Relaxed structures from a DFT study of the etch step (*N)3Si(NH2) + H2O(g) → (*N)2Si(NH2)(OH) + *NH (H2O breaking the Si-N back bond) on β-Si3N4(10-10) with 4.5 NH2 and 4.5 NH per nm²

They can include metastable forms, forms that only their symmetry keeps from distorting, and reference structures, such as a clean host or a free molecule. Many lattices were held, and may come from another functional. Learned potentials proposed many of the starting structures, and made any amorphous part.

A slab (32 H, 54 N, 1 O and 36 Si atoms), relaxed in r2SCAN+rVV10 with the first 48 atoms held:
123
Lattice="11.5584 0 0 -1.5723 11.451 0 0 0 25" pbc="T T F"
H 10.957 0.417 6
H 8.768 2.325 6
H 6.58 4.234 6
H 4.391 6.142 6
H 2.203 8.051 6
H 0.014 9.96 6
H 4.838 0.961 7.159
H 2.649 2.869 7.159
H 0.461 4.778 7.159
H 9.831 6.686 7.159
H 7.642 8.595 7.159
H 5.454 10.504 7.159
Si 10.872 0.317 7.477
Si 8.683 2.225 7.477
Si 6.495 4.134 7.477
Si 4.306 6.042 7.477
Si 2.118 7.951 7.477
Si -0.071 9.859 7.477
N 5.232 0.477 7.955
N 9.247 0.663 7.975
N 3.044 2.386 7.955
N 7.058 2.571 7.975
N 0.855 4.294 7.955
N 4.87 4.48 7.975
N 10.225 6.203 7.955
N 2.681 6.388 7.975
N 8.037 8.111 7.955
N 0.493 8.297 7.975
N 5.848 10.02 7.955
N 9.863 10.205 7.975
N 0.355 1.511 8.179
N 9.725 3.42 8.179
N 7.536 5.328 8.179
N 5.348 7.237 8.179
N 3.159 9.145 8.179
N 0.971 11.054 8.179
Si 1.998 1.187 8.629
Si -0.191 3.095 8.629
Si 9.18 5.003 8.629
Si 6.991 6.912 8.629
Si 4.803 8.82 8.629
Si 2.614 10.729 8.629
Si 6.138 1.516 8.997
Si 3.95 3.425 8.997
Si 1.761 5.333 8.997
Si -0.427 7.242 8.997
Si 8.943 9.15 8.997
Si 6.754 11.059 8.997
N 7.253 0.602 9.942
N 5.06 2.504 9.946
N 2.873 4.415 9.947
N 0.685 6.325 9.946
N 10.055 8.234 9.946
N 7.867 10.141 9.943
N 2.113 1.261 10.353
N -0.069 3.173 10.357
N 9.305 5.082 10.358
N 7.121 6.993 10.357
N 4.936 8.909 10.359
N 2.747 10.821 10.357
Si 3.231 0.342 11.306
Si 1.045 2.245 11.306
Si 10.418 4.156 11.309
Si 8.231 6.064 11.31
Si 6.042 7.969 11.303
Si 3.848 9.886 11.305
Si 7.364 0.723 11.669
Si 5.173 2.625 11.673
Si 2.988 4.535 11.676
Si 0.801 6.447 11.675
Si 10.173 8.355 11.674
Si 7.991 10.265 11.666
N 8.997 0.383 12.141
N 6.808 2.29 12.145
N 9.615 9.929 12.15
N 4.621 4.199 12.157
N 2.432 6.108 12.155
N 0.243 8.018 12.157
N 4.147 1.404 12.284
N 1.941 3.324 12.301
N -0.246 5.235 12.308
N 9.124 7.145 12.31
N 2.949 8.836 12.342
N 6.941 9.051 12.312
N 4.797 10.917 12.342
N 0.15 1.206 12.365
N 9.521 3.112 12.367
N 7.334 5.019 12.364
N 5.145 6.929 12.354
N 0.765 10.749 12.355
Si 10.081 1.537 12.842
Si 7.892 3.444 12.843
Si 5.705 5.359 12.845
Si 3.517 7.272 12.842
Si 1.329 9.179 12.849
H 5.439 10.285 12.836
Si -0.856 11.085 12.85
H 0.128 4.782 13.133
H 9.515 6.685 13.125
H 7.36 8.569 13.1
H 2.249 2.917 13.174
H 4.251 1.138 13.26
H 3.944 11.227 13.939
N 10.025 1.275 14.55
N 7.823 3.183 14.553
N 5.661 5.12 14.558
N 3.487 7.039 14.554
N 1.317 8.943 14.556
N -0.889 10.837 14.556
O 3.441 11.38 14.779
H 9.111 1.497 14.936
H 6.918 3.466 14.925
H 4.753 5.38 14.941
H 2.587 7.335 14.933
H 4.204 7.574 15.037
H 0.4 9.118 14.955
H 1.986 9.556 15.02
H 9.779 11.099 14.97
H 10.725 1.789 15.075
H 8.542 3.674 15.076
H 6.369 5.644 15.061
H -0.136 11.287 15.064
H 5.606 0.463 15.318

A slab (32 H, 54 N, 1 O and 36 Si atoms), relaxed in r2SCAN+rVV10 with the first 48 atoms held:
123
Lattice="11.5584 0 0 -1.5723 11.451 0 0 0 25" pbc="T T F"
H 10.957 0.417 6
H 8.768 2.325 6
H 6.58 4.234 6
H 4.391 6.142 6
H 2.203 8.051 6
H 0.014 9.96 6
H 4.838 0.961 7.159
H 2.649 2.869 7.159
H 0.461 4.778 7.159
H 9.831 6.686 7.159
H 7.642 8.595 7.159
H 5.454 10.504 7.159
Si 10.872 0.317 7.477
Si 8.683 2.225 7.477
Si 6.495 4.134 7.477
Si 4.306 6.042 7.477
Si 2.118 7.951 7.477
Si -0.071 9.859 7.477
N 5.232 0.477 7.955
N 9.247 0.663 7.975
N 3.044 2.386 7.955
N 7.058 2.571 7.975
N 0.855 4.294 7.955
N 4.87 4.48 7.975
N 10.225 6.203 7.955
N 2.681 6.388 7.975
N 8.037 8.111 7.955
N 0.493 8.297 7.975
N 5.848 10.02 7.955
N 9.863 10.205 7.975
N 0.355 1.511 8.179
N 9.725 3.42 8.179
N 7.536 5.328 8.179
N 5.348 7.237 8.179
N 3.159 9.145 8.179
N 0.971 11.054 8.179
Si 1.998 1.187 8.629
Si -0.191 3.095 8.629
Si 9.18 5.003 8.629
Si 6.991 6.912 8.629
Si 4.803 8.82 8.629
Si 2.614 10.729 8.629
Si 6.138 1.516 8.997
Si 3.95 3.425 8.997
Si 1.761 5.333 8.997
Si -0.427 7.242 8.997
Si 8.943 9.15 8.997
Si 6.754 11.059 8.997
N 7.242 0.593 9.939
N 5.064 2.509 9.938
N 2.878 4.418 9.938
N 0.69 6.327 9.936
N 10.055 8.237 9.936
N 7.855 10.134 9.942
N 2.133 1.264 10.363
N -0.047 3.192 10.357
N 9.323 5.097 10.358
N 7.12 6.993 10.363
N 4.901 8.868 10.374
N 2.722 10.77 10.375
Si 3.208 0.31 11.336
Si 1.057 2.257 11.309
Si 10.451 4.189 11.314
Si 8.266 6.094 11.313
Si 6.051 7.964 11.323
Si 3.878 9.907 11.296
Si 7.38 0.743 11.66
Si 5.179 2.627 11.663
Si 3.003 4.548 11.656
Si 0.822 6.523 11.659
Si 10.243 8.402 11.657
Si 7.989 10.271 11.667
N 9.003 0.401 12.125
N 6.821 2.312 12.13
N 4.637 4.208 12.133
N 2.468 6.146 12.109
N 0.339 8.119 12.073
N 9.611 9.953 12.137
N 4.173 1.382 12.308
N 1.977 3.331 12.3
N -0.199 5.275 12.304
N 9.178 7.179 12.291
N 6.933 9.063 12.317
N 4.779 10.961 12.317
N 0.15 1.228 12.357
N 9.548 3.135 12.362
N 7.373 5.041 12.376
N 5.182 6.919 12.405
N 0.723 10.747 12.375
N 3.064 8.883 12.582
Si 10.09 1.554 12.839
Si 7.92 3.458 12.838
Si 5.741 5.335 12.848
Si 3.558 7.187 12.903
Si -0.873 11.109 12.858
H 4.712 0.86 12.996
H 5.306 10.44 13.015
H 2.344 2.883 13.133
H 0.206 4.805 13.107
H 9.523 6.729 13.131
H 7.356 8.59 13.109
Si 1.272 9.27 13.232
H 3.429 9.36 13.426
H 2.127 11.172 14.254
H 0.03 7.611 14.424
N 10.043 1.251 14.534
N 7.869 3.168 14.539
N 5.672 5.042 14.549
O 2.117 10.238 14.478
N -0.859 10.855 14.547
N 3.478 6.954 14.599
N 0.825 8.217 14.554
H 9.15 1.499 14.95
H 6.959 3.387 14.934
H 4.751 5.223 14.938
H 2.553 7.197 14.957
H 10.794 1.671 15.067
H 8.58 3.66 15.07
H 6.357 5.555 15.095
H -0.015 10.999 15.082
H 9.852 10.989 15.077
H 4.196 7.406 15.153
H 0.833 8.633 15.475

A slab (32 H, 54 N, 1 O and 36 Si atoms), relaxed in r2SCAN+rVV10 with the first 48 atoms held:
123
Lattice="11.5584 0 0 -1.5723 11.451 0 0 0 25" pbc="T T F"
H 10.957 0.417 6
H 8.768 2.325 6
H 6.58 4.234 6
H 4.391 6.142 6
H 2.203 8.051 6
H 0.014 9.96 6
H 4.838 0.961 7.159
H 2.649 2.869 7.159
H 0.461 4.778 7.159
H 9.831 6.686 7.159
H 7.642 8.595 7.159
H 5.454 10.504 7.159
Si 10.872 0.317 7.477
Si 8.683 2.225 7.477
Si 6.495 4.134 7.477
Si 4.306 6.042 7.477
Si 2.118 7.951 7.477
Si -0.071 9.859 7.477
N 5.232 0.477 7.955
N 9.247 0.663 7.975
N 3.044 2.386 7.955
N 7.058 2.571 7.975
N 0.855 4.294 7.955
N 4.87 4.48 7.975
N 10.225 6.203 7.955
N 2.681 6.388 7.975
N 8.037 8.111 7.955
N 0.493 8.297 7.975
N 5.848 10.02 7.955
N 9.863 10.205 7.975
N 0.355 1.511 8.179
N 9.725 3.42 8.179
N 7.536 5.328 8.179
N 5.348 7.237 8.179
N 3.159 9.145 8.179
N 0.971 11.054 8.179
Si 1.998 1.187 8.629
Si -0.191 3.095 8.629
Si 9.18 5.003 8.629
Si 6.991 6.912 8.629
Si 4.803 8.82 8.629
Si 2.614 10.729 8.629
Si 6.138 1.516 8.997
Si 3.95 3.425 8.997
Si 1.761 5.333 8.997
Si -0.427 7.242 8.997
Si 8.943 9.15 8.997
Si 6.754 11.059 8.997
N 7.251 0.598 9.944
N 5.064 2.51 9.942
N 2.87 4.413 9.946
N 0.684 6.321 9.944
N 10.055 8.235 9.943
N 7.87 10.144 9.949
N 2.129 1.273 10.36
N -0.075 3.172 10.352
N 9.305 5.088 10.356
N 7.116 6.994 10.357
N 4.928 8.9 10.359
N 2.743 10.812 10.359
Si 3.237 0.345 11.31
Si 1.047 2.256 11.306
Si 10.412 4.154 11.303
Si 8.225 6.065 11.308
Si 6.041 7.973 11.31
Si 3.851 9.88 11.306
Si 7.37 0.72 11.67
Si 5.173 2.628 11.671
Si 2.982 4.531 11.677
Si 0.801 6.43 11.669
Si 10.163 8.353 11.669
Si 7.989 10.262 11.68
N 6.807 2.29 12.142
N 4.618 4.199 12.137
N 0.234 7.999 12.139
N 8.996 0.381 12.156
N 2.431 6.11 12.161
N 9.624 9.926 12.168
N 0.138 1.208 12.341
N 4.172 1.382 12.335
N 1.945 3.323 12.289
N -0.251 5.228 12.314
N 9.127 7.136 12.313
N 6.947 9.044 12.309
N 4.755 10.953 12.312
N 9.512 3.113 12.352
N 7.329 5.021 12.36
N 5.144 6.928 12.361
N 2.945 8.842 12.361
N 0.766 10.735 12.35
Si 10.078 1.547 12.839
Si 7.887 3.447 12.842
Si 5.699 5.35 12.839
Si 1.308 9.162 12.812
H 4.765 0.786 12.916
Si 3.518 7.27 12.852
Si -0.853 11.113 12.851
H 0.145 4.753 13.117
H 9.568 6.631 13.074
H 7.338 8.575 13.118
H 5.161 10.481 13.112
H 2.068 3.03 13.263
H 3.217 1.731 14.1
N 10.052 1.32 14.55
N 7.844 3.185 14.548
N 5.644 5.069 14.539
N 1.17 8.869 14.508
N 3.508 7.045 14.562
N -0.812 11.13 14.578
H 1.978 1.189 14.834
O 2.598 1.95 14.82
H 9.141 1.544 14.942
H 6.932 3.415 14.936
H 4.717 5.198 14.934
H 0.373 8.372 14.876
H 10.755 1.861 15.045
H 2.643 7.351 14.992
H 4.287 7.476 15.046
H -0.344 10.345 15.005
H 9.842 11.316 15.002
H 8.548 3.699 15.069
H 6.304 5.608 15.09
H 1.637 9.43 15.206

A slab (32 H, 54 N, 1 O and 36 Si atoms), relaxed in r2SCAN+rVV10 with the first 48 atoms held:
123
Lattice="11.5584 0 0 -1.5723 11.451 0 0 0 25" pbc="T T F"
H 10.957 0.417 6
H 8.768 2.325 6
H 6.58 4.234 6
H 4.391 6.142 6
H 2.203 8.051 6
H 0.014 9.96 6
H 4.838 0.961 7.159
H 2.649 2.869 7.159
H 0.461 4.778 7.159
H 9.831 6.686 7.159
H 7.642 8.595 7.159
H 5.454 10.504 7.159
Si 10.872 0.317 7.477
Si 8.683 2.225 7.477
Si 6.495 4.134 7.477
Si 4.306 6.042 7.477
Si 2.118 7.951 7.477
Si -0.071 9.859 7.477
N 5.232 0.477 7.955
N 9.247 0.663 7.975
N 3.044 2.386 7.955
N 7.058 2.571 7.975
N 0.855 4.294 7.955
N 4.87 4.48 7.975
N 10.225 6.203 7.955
N 2.681 6.388 7.975
N 8.037 8.111 7.955
N 0.493 8.297 7.975
N 5.848 10.02 7.955
N 9.863 10.205 7.975
N 0.355 1.511 8.179
N 9.725 3.42 8.179
N 7.536 5.328 8.179
N 5.348 7.237 8.179
N 3.159 9.145 8.179
N 0.971 11.054 8.179
Si 1.998 1.187 8.629
Si -0.191 3.095 8.629
Si 9.18 5.003 8.629
Si 6.991 6.912 8.629
Si 4.803 8.82 8.629
Si 2.614 10.729 8.629
Si 6.138 1.516 8.997
Si 3.95 3.425 8.997
Si 1.761 5.333 8.997
Si -0.427 7.242 8.997
Si 8.943 9.15 8.997
Si 6.754 11.059 8.997
N 7.25 0.597 9.949
N 5.063 2.507 9.944
N 2.876 4.421 9.946
N 0.691 6.328 9.949
N 10.054 8.233 9.944
N 7.865 10.139 9.946
N 2.126 1.274 10.357
N -0.065 3.179 10.359
N 9.305 5.085 10.359
N 7.119 6.995 10.356
N 4.925 8.899 10.353
N 2.734 10.812 10.35
Si 3.234 0.34 11.303
Si 1.049 2.254 11.307
Si 10.423 4.167 11.31
Si 8.237 6.078 11.309
Si 6.047 7.983 11.306
Si 3.856 9.892 11.302
Si 7.366 0.707 11.68
Si 5.175 2.614 11.667
Si 2.987 4.544 11.672
Si 0.812 6.454 11.68
Si 10.173 8.359 11.672
Si 7.987 10.268 11.672
N 4.62 4.188 12.142
N 9.621 9.937 12.14
N 9.007 0.395 12.151
N 6.806 2.288 12.158
N 2.45 6.118 12.173
N 0.246 8.023 12.152
N 4.125 1.416 12.319
N 1.953 3.324 12.314
N -0.22 5.229 12.311
N 9.148 7.136 12.304
N 2.945 8.849 12.338
N 6.952 9.055 12.281
N 4.742 10.966 12.292
N 0.155 1.211 12.36
N 9.522 3.128 12.371
N 7.335 5.032 12.369
N 5.155 6.93 12.361
N 0.766 10.753 12.355
Si 10.089 1.55 12.844
Si 7.889 3.452 12.827
Si 5.694 5.356 12.812
Si 1.328 9.184 12.841
Si -0.857 11.088 12.84
Si 3.531 7.309 12.851
H 4.538 0.921 13.103
H 2.394 2.815 13.073
H 0.185 4.749 13.107
H 9.525 6.685 13.129
H 7.088 8.778 13.244
H 4.823 10.688 13.271
N 7.836 3.173 14.54
N 5.504 5.148 14.525
N 1.301 8.945 14.548
N -0.904 10.835 14.549
N 10.06 1.306 14.558
N 3.593 7.329 14.582
H 5.021 4.322 14.846
H 9.164 1.593 14.946
H 6.913 3.113 14.946
H 0.385 9.144 14.94
H 9.756 11.102 14.945
H 10.791 1.812 15.049
H 4.145 6.558 14.951
H 2.68 7.406 15.019
H 4.199 8.985 14.962
H 1.997 9.494 15.048
H 8.409 3.785 15.11
H 6.263 5.389 15.146
O 4.35 9.962 15.107
H -0.17 11.31 15.062
H 5.039 10.019 15.775

A slab (32 H, 54 N, 1 O and 36 Si atoms), relaxed in r2SCAN+rVV10 with the first 48 atoms held:
123
Lattice="11.5584 0 0 -1.5723 11.451 0 0 0 25" pbc="T T F"
H 10.957 0.417 6
H 8.768 2.325 6
H 6.58 4.234 6
H 4.391 6.142 6
H 2.203 8.051 6
H 0.014 9.96 6
H 4.838 0.961 7.159
H 2.649 2.869 7.159
H 0.461 4.778 7.159
H 9.831 6.686 7.159
H 7.642 8.595 7.159
H 5.454 10.504 7.159
Si 10.872 0.317 7.477
Si 8.683 2.225 7.477
Si 6.495 4.134 7.477
Si 4.306 6.042 7.477
Si 2.118 7.951 7.477
Si -0.071 9.859 7.477
N 5.232 0.477 7.955
N 9.247 0.663 7.975
N 3.044 2.386 7.955
N 7.058 2.571 7.975
N 0.855 4.294 7.955
N 4.87 4.48 7.975
N 10.225 6.203 7.955
N 2.681 6.388 7.975
N 8.037 8.111 7.955
N 0.493 8.297 7.975
N 5.848 10.02 7.955
N 9.863 10.205 7.975
N 0.355 1.511 8.179
N 9.725 3.42 8.179
N 7.536 5.328 8.179
N 5.348 7.237 8.179
N 3.159 9.145 8.179
N 0.971 11.054 8.179
Si 1.998 1.187 8.629
Si -0.191 3.095 8.629
Si 9.18 5.003 8.629
Si 6.991 6.912 8.629
Si 4.803 8.82 8.629
Si 2.614 10.729 8.629
Si 6.138 1.516 8.997
Si 3.95 3.425 8.997
Si 1.761 5.333 8.997
Si -0.427 7.242 8.997
Si 8.943 9.15 8.997
Si 6.754 11.059 8.997
N 7.253 0.603 9.943
N 5.06 2.504 9.946
N 2.872 4.414 9.947
N 0.685 6.325 9.946
N 10.055 8.233 9.946
N 7.867 10.141 9.943
N 2.112 1.26 10.352
N -0.069 3.172 10.357
N 9.305 5.082 10.359
N 7.12 6.992 10.358
N 4.935 8.909 10.36
N 2.746 10.82 10.358
Si 3.231 0.341 11.306
Si 1.044 2.245 11.306
Si 10.418 4.156 11.31
Si 8.231 6.064 11.31
Si 6.041 7.969 11.304
Si 3.847 9.886 11.306
Si 7.364 0.723 11.669
Si 5.172 2.624 11.673
Si 2.988 4.535 11.675
Si 0.801 6.447 11.675
Si 10.173 8.355 11.674
Si 7.991 10.265 11.666
N 8.997 0.383 12.142
N 6.807 2.29 12.146
N 9.615 9.929 12.149
N 4.62 4.198 12.156
N 2.433 6.108 12.154
N 0.243 8.018 12.158
N 4.145 1.405 12.283
N 1.94 3.324 12.301
N -0.245 5.234 12.309
N 9.125 7.143 12.311
N 2.949 8.836 12.344
N 6.941 9.051 12.312
N 4.797 10.918 12.343
N 0.15 1.205 12.366
N 9.522 3.112 12.367
N 7.333 5.019 12.365
N 5.145 6.928 12.356
N 0.765 10.748 12.356
Si 10.081 1.538 12.843
Si 7.893 3.445 12.843
Si 5.704 5.357 12.844
Si 3.517 7.271 12.844
Si 1.329 9.179 12.85
H 5.436 10.287 12.842
Si -0.857 11.084 12.85
H 0.139 4.777 13.127
H 9.524 6.677 13.118
H 7.362 8.569 13.1
H 2.254 2.913 13.171
H 4.249 1.139 13.259
H 3.948 11.244 13.944
N 10.026 1.28 14.551
N 7.826 3.187 14.554
N 5.655 5.111 14.557
N 3.484 7.037 14.555
N 1.316 8.944 14.557
N -0.894 10.836 14.555
O 3.438 11.408 14.778
H 9.114 1.512 14.937
H 6.92 3.472 14.925
H 4.744 5.369 14.935
H 2.585 7.333 14.934
H 4.201 7.569 15.04
H 0.398 9.12 14.954
H 1.983 9.559 15.022
H 9.773 11.1 14.965
H 10.729 1.794 15.071
H 8.544 3.682 15.073
H 6.359 5.639 15.063
H -0.143 11.289 15.065
H 5.591 0.511 15.309

A slab (32 H, 54 N, 1 O and 36 Si atoms), relaxed in r2SCAN+rVV10 with the first 48 atoms held:
123
Lattice="11.5584 0 0 -1.5723 11.451 0 0 0 25" pbc="T T F"
H 10.957 0.417 6
H 8.768 2.325 6
H 6.58 4.234 6
H 4.391 6.142 6
H 2.203 8.051 6
H 0.014 9.96 6
H 4.838 0.961 7.159
H 2.649 2.869 7.159
H 0.461 4.778 7.159
H 9.831 6.686 7.159
H 7.642 8.595 7.159
H 5.454 10.504 7.159
Si 10.872 0.317 7.477
Si 8.683 2.225 7.477
Si 6.495 4.134 7.477
Si 4.306 6.042 7.477
Si 2.118 7.951 7.477
Si -0.071 9.859 7.477
N 5.232 0.477 7.955
N 9.247 0.663 7.975
N 3.044 2.386 7.955
N 7.058 2.571 7.975
N 0.855 4.294 7.955
N 4.87 4.48 7.975
N 10.225 6.203 7.955
N 2.681 6.388 7.975
N 8.037 8.111 7.955
N 0.493 8.297 7.975
N 5.848 10.02 7.955
N 9.863 10.205 7.975
N 0.355 1.511 8.179
N 9.725 3.42 8.179
N 7.536 5.328 8.179
N 5.348 7.237 8.179
N 3.159 9.145 8.179
N 0.971 11.054 8.179
Si 1.998 1.187 8.629
Si -0.191 3.095 8.629
Si 9.18 5.003 8.629
Si 6.991 6.912 8.629
Si 4.803 8.82 8.629
Si 2.614 10.729 8.629
Si 6.138 1.516 8.997
Si 3.95 3.425 8.997
Si 1.761 5.333 8.997
Si -0.427 7.242 8.997
Si 8.943 9.15 8.997
Si 6.754 11.059 8.997
N 7.264 0.614 9.932
N 5.067 2.513 9.939
N 2.874 4.417 9.946
N 0.68 6.318 9.934
N 10.047 8.226 9.937
N 7.872 10.144 9.943
N 2.106 1.243 10.361
N -0.072 3.156 10.364
N 9.297 5.078 10.37
N 7.094 6.986 10.366
N 4.912 8.894 10.368
N 2.756 10.831 10.362
Si 3.267 0.381 11.315
Si 1.059 2.25 11.321
Si 10.417 4.149 11.319
Si 8.211 6.064 11.318
Si 6.035 7.984 11.328
Si 3.881 9.92 11.319
Si 7.404 0.758 11.651
Si 5.214 2.671 11.657
Si 3.011 4.567 11.669
Si 0.801 6.429 11.651
Si 10.146 8.341 11.656
Si 8.013 10.282 11.667
N 9.036 0.409 12.123
N 6.849 2.332 12.112
N 4.644 4.239 12.143
N 2.447 6.153 12.129
N 0.181 7.949 12.112
N 9.658 9.941 12.143
N 4.185 1.465 12.264
N 1.966 3.347 12.299
N -0.215 5.2 12.316
N 9.081 7.154 12.323
N 6.969 9.066 12.307
N 4.83 10.98 12.296
N 0.194 1.211 12.417
N 9.543 3.12 12.406
N 7.334 5.038 12.403
N 5.135 6.972 12.419
N 3.041 8.967 12.513
N 0.888 10.862 12.512
Si 10.11 1.54 12.867
Si 7.909 3.464 12.865
Si 5.704 5.392 12.877
Si 3.486 7.332 12.873
Si -0.789 11.075 12.852
H 5.342 10.422 12.975
H 0.241 4.675 13.054
H 9.549 6.642 13.066
H 0.351 8.117 13.108
H 7.381 8.574 13.093
H 2.291 2.931 13.163
H 4.179 1.278 13.261
Si 1.969 9.905 13.527
H 3.734 11.282 14.291
O 1.078 8.954 14.537
N 10.034 1.237 14.568
N 7.829 3.181 14.57
N 5.629 5.131 14.586
N 3.348 7.039 14.578
N -0.863 10.774 14.58
N 2.823 10.961 14.598
H 0.233 9.456 14.753
H 9.118 1.47 14.947
H 6.916 3.425 14.949
H 2.398 7.122 14.926
H 9.742 10.834 14.928
H 4.722 5.409 14.959
H 1.253 0.005 15.107
H 10.732 1.732 15.113
H 8.532 3.681 15.105
H 6.342 5.635 15.104
H 3.929 7.644 15.15
H 2.854 10.664 15.563

A slab (32 H, 54 N, 1 O and 36 Si atoms), relaxed in r2SCAN+rVV10 with the first 48 atoms held:
123
Lattice="11.5584 0 0 -1.5723 11.451 0 0 0 25" pbc="T T F"
H 10.957 0.417 6
H 8.768 2.325 6
H 6.58 4.234 6
H 4.391 6.142 6
H 2.203 8.051 6
H 0.014 9.96 6
H 4.838 0.961 7.159
H 2.649 2.869 7.159
H 0.461 4.778 7.159
H 9.831 6.686 7.159
H 7.642 8.595 7.159
H 5.454 10.504 7.159
Si 10.872 0.317 7.477
Si 8.683 2.225 7.477
Si 6.495 4.134 7.477
Si 4.306 6.042 7.477
Si 2.118 7.951 7.477
Si -0.071 9.859 7.477
N 5.232 0.477 7.955
N 9.247 0.663 7.975
N 3.044 2.386 7.955
N 7.058 2.571 7.975
N 0.855 4.294 7.955
N 4.87 4.48 7.975
N 10.225 6.203 7.955
N 2.681 6.388 7.975
N 8.037 8.111 7.955
N 0.493 8.297 7.975
N 5.848 10.02 7.955
N 9.863 10.205 7.975
N 0.355 1.511 8.179
N 9.725 3.42 8.179
N 7.536 5.328 8.179
N 5.348 7.237 8.179
N 3.159 9.145 8.179
N 0.971 11.054 8.179
Si 1.998 1.187 8.629
Si -0.191 3.095 8.629
Si 9.18 5.003 8.629
Si 6.991 6.912 8.629
Si 4.803 8.82 8.629
Si 2.614 10.729 8.629
Si 6.138 1.516 8.997
Si 3.95 3.425 8.997
Si 1.761 5.333 8.997
Si -0.427 7.242 8.997
Si 8.943 9.15 8.997
Si 6.754 11.059 8.997
N 7.262 0.607 9.93
N 5.072 2.519 9.936
N 2.877 4.423 9.941
N 0.682 6.319 9.929
N 10.047 8.227 9.933
N 7.871 10.143 9.941
N 2.118 1.251 10.371
N -0.066 3.16 10.368
N 9.3 5.081 10.371
N 7.093 6.987 10.367
N 4.906 8.893 10.371
N 2.73 10.804 10.366
Si 3.28 0.39 11.326
Si 1.071 2.263 11.328
Si 10.426 4.16 11.321
Si 8.218 6.075 11.32
Si 6.044 7.998 11.335
Si 3.886 9.924 11.325
Si 7.419 0.772 11.642
Si 0.811 6.44 11.642
Si 10.15 8.347 11.649
Si 5.225 2.677 11.654
Si 3.021 4.581 11.661
Si 8.018 10.292 11.663
N 9.055 0.429 12.106
N 6.862 2.344 12.118
N 4.656 4.253 12.123
N 2.461 6.173 12.115
N 0.191 7.962 12.091
N 9.669 9.953 12.13
N 4.819 11.019 12.242
N 4.191 1.482 12.285
N 1.985 3.357 12.307
N -0.193 5.206 12.315
N 9.1 7.155 12.322
N 6.99 9.073 12.288
N 0.207 1.226 12.432
N 9.555 3.136 12.417
N 7.345 5.05 12.412
N 5.15 6.987 12.439
N 3.069 8.986 12.565
N 0.892 10.886 12.55
Si 10.118 1.552 12.867
Si 7.919 3.477 12.873
Si 5.712 5.397 12.874
Si 3.5 7.335 12.887
Si -0.795 11.084 12.857
H 0.275 4.673 13.04
H 2.418 2.871 13.085
H 9.575 6.637 13.056
H 0.338 8.102 13.097
H 4.491 1.066 13.165
H 7.291 8.669 13.165
H 4.81 10.871 13.24
Si 1.935 9.88 13.527
O 1.039 8.887 14.501
N 10.021 1.233 14.566
N 7.836 3.191 14.578
N 5.623 5.114 14.582
N 3.347 7.017 14.587
N -0.896 10.753 14.584
N 2.836 10.953 14.565
H 0.214 9.4 14.753
H 9.1 1.469 14.93
H 4.704 5.359 14.945
H 2.402 7.13 14.94
H 9.695 10.769 14.898
H 6.922 3.441 14.951
H 1.151 0.01 15.14
H 10.706 1.736 15.121
H 8.54 3.69 15.111
H 6.315 5.632 15.114
H 3.538 10.509 15.146
H 3.849 0.1 15.163
H 3.963 7.565 15.178

A slab (32 H, 54 N, 1 O and 36 Si atoms), relaxed in r2SCAN+rVV10 with the first 48 atoms held:
123
Lattice="11.5584 0 0 -1.5723 11.451 0 0 0 25" pbc="T T F"
H 10.957 0.417 6
H 8.768 2.325 6
H 6.58 4.234 6
H 4.391 6.142 6
H 2.203 8.051 6
H 0.014 9.96 6
H 4.838 0.961 7.159
H 2.649 2.869 7.159
H 0.461 4.778 7.159
H 9.831 6.686 7.159
H 7.642 8.595 7.159
H 5.454 10.504 7.159
Si 10.872 0.317 7.477
Si 8.683 2.225 7.477
Si 6.495 4.134 7.477
Si 4.306 6.042 7.477
Si 2.118 7.951 7.477
Si -0.071 9.859 7.477
N 5.232 0.477 7.955
N 9.247 0.663 7.975
N 3.044 2.386 7.955
N 7.058 2.571 7.975
N 0.855 4.294 7.955
N 4.87 4.48 7.975
N 10.225 6.203 7.955
N 2.681 6.388 7.975
N 8.037 8.111 7.955
N 0.493 8.297 7.975
N 5.848 10.02 7.955
N 9.863 10.205 7.975
N 0.355 1.511 8.179
N 9.725 3.42 8.179
N 7.536 5.328 8.179
N 5.348 7.237 8.179
N 3.159 9.145 8.179
N 0.971 11.054 8.179
Si 1.998 1.187 8.629
Si -0.191 3.095 8.629
Si 9.18 5.003 8.629
Si 6.991 6.912 8.629
Si 4.803 8.82 8.629
Si 2.614 10.729 8.629
Si 6.138 1.516 8.997
Si 3.95 3.425 8.997
Si 1.761 5.333 8.997
Si -0.427 7.242 8.997
Si 8.943 9.15 8.997
Si 6.754 11.059 8.997
N 7.267 0.618 9.935
N 5.067 2.511 9.938
N 2.874 4.418 9.944
N 0.683 6.318 9.94
N 10.047 8.222 9.935
N 7.872 10.144 9.944
N 2.099 1.241 10.361
N -0.078 3.154 10.363
N 9.291 5.08 10.368
N 7.092 6.994 10.363
N 4.914 8.899 10.368
N 2.755 10.831 10.362
Si 3.253 0.371 11.313
Si 1.042 2.236 11.324
Si 10.406 4.144 11.315
Si 8.205 6.068 11.314
Si 6.042 7.996 11.326
Si 3.894 9.939 11.317
Si 7.423 0.769 11.658
Si 5.212 2.652 11.656
Si 2.998 4.549 11.664
Si 0.793 6.42 11.661
Si 10.146 8.338 11.652
Si 8.02 10.292 11.67
N 9.053 0.418 12.131
N 6.845 2.337 12.127
N 4.628 4.217 12.14
N 2.447 6.139 12.147
N 0.179 7.943 12.117
N 9.661 9.93 12.138
N 4.178 1.452 12.263
N 1.954 3.338 12.296
N -0.224 5.193 12.314
N 9.078 7.152 12.321
N 6.969 9.073 12.311
N 4.843 10.991 12.298
N 0.184 1.204 12.422
N 9.521 3.125 12.389
N 7.305 5.051 12.389
N 5.13 6.978 12.416
N 3.058 8.989 12.519
N 0.869 10.846 12.504
Si 5.673 5.388 12.844
Si 3.475 7.354 12.842
Si 10.111 1.573 12.909
Si 7.902 3.485 12.871
Si -0.812 11.075 12.872
H 5.36 10.425 12.968
H 0.18 4.686 13.093
H 9.541 6.638 13.065
H 0.334 8.134 13.112
H 7.396 8.575 13.086
H 2.263 2.918 13.164
H 4.196 1.237 13.255
Si 1.953 9.928 13.523
H 3.758 11.259 14.308
N 5.511 5.101 14.544
O 1.118 8.929 14.536
N 10.086 1.504 14.618
N 7.866 3.282 14.582
N 3.179 7.201 14.573
N -1.022 10.887 14.583
N 2.823 10.982 14.581
H 1.748 8.187 14.77
H 4.684 4.631 14.877
H 3.062 6.248 14.891
H -0.925 9.933 14.907
H 10.577 0.69 14.98
H 9.172 1.613 15.039
H 7.036 3.685 15.005
H 1.18 0.005 15.141
H 8.694 3.626 15.055
H 5.847 5.772 15.221
H 3.88 7.641 15.16
H 2.759 10.791 15.57
